Relaxed crystal structures

BaFe2Sb2 (I4/mmm), relaxed in r2SCAN:
{"group": "I4/mmm", "cell": {"a": 4.282, "c": 14.168}, "sites": [["Ba", "2a", 0, 0, 0], ["Fe", "4d", 0, 0.5, 0.25], ["Sb", "4e", 0, 0, 0.3588]]}

MgFe2As2 (P42/nmc), relaxed in r2SCAN:
{"group": "P4_2/nmc", "origin": 1, "cell": {"a": 4.014, "c": 12.364}, "sites": [["Mg", "2a", 0, 0, 0], ["Fe", "4c", 0, 0, 0.251], ["As", "4d", 0, 0.5, 0.1367]]}

CaFe2As2 (P-3m1), relaxed in r2SCAN:
{"group": "P-3m1", "cell": {"a": 3.988, "c": 7.101}, "sites": [["Ca", "1a", 0, 0, 0], ["Fe", "2d", "1/3", "2/3", 0.6062], ["As", "2d", "1/3", "2/3", 0.2638]]}

Fe2BeAs2 (P21/m), relaxed in r2SCAN:
{"group": "P2_1/m", "cell": {"a": 3.811, "b": 3.732, "c": 11.296, "beta": 90.28}, "sites": [["Fe", "2e", 0.2219, 0.25, 0.0058], ["Fe", "2e", 0.2654, 0.25, 0.5041], ["Be", "2e", 0.2775, 0.25, 0.748], ["As", "2e", 0.718, 0.25, 0.1407], ["As", "2e", 0.7753, 0.25, 0.6363]]}
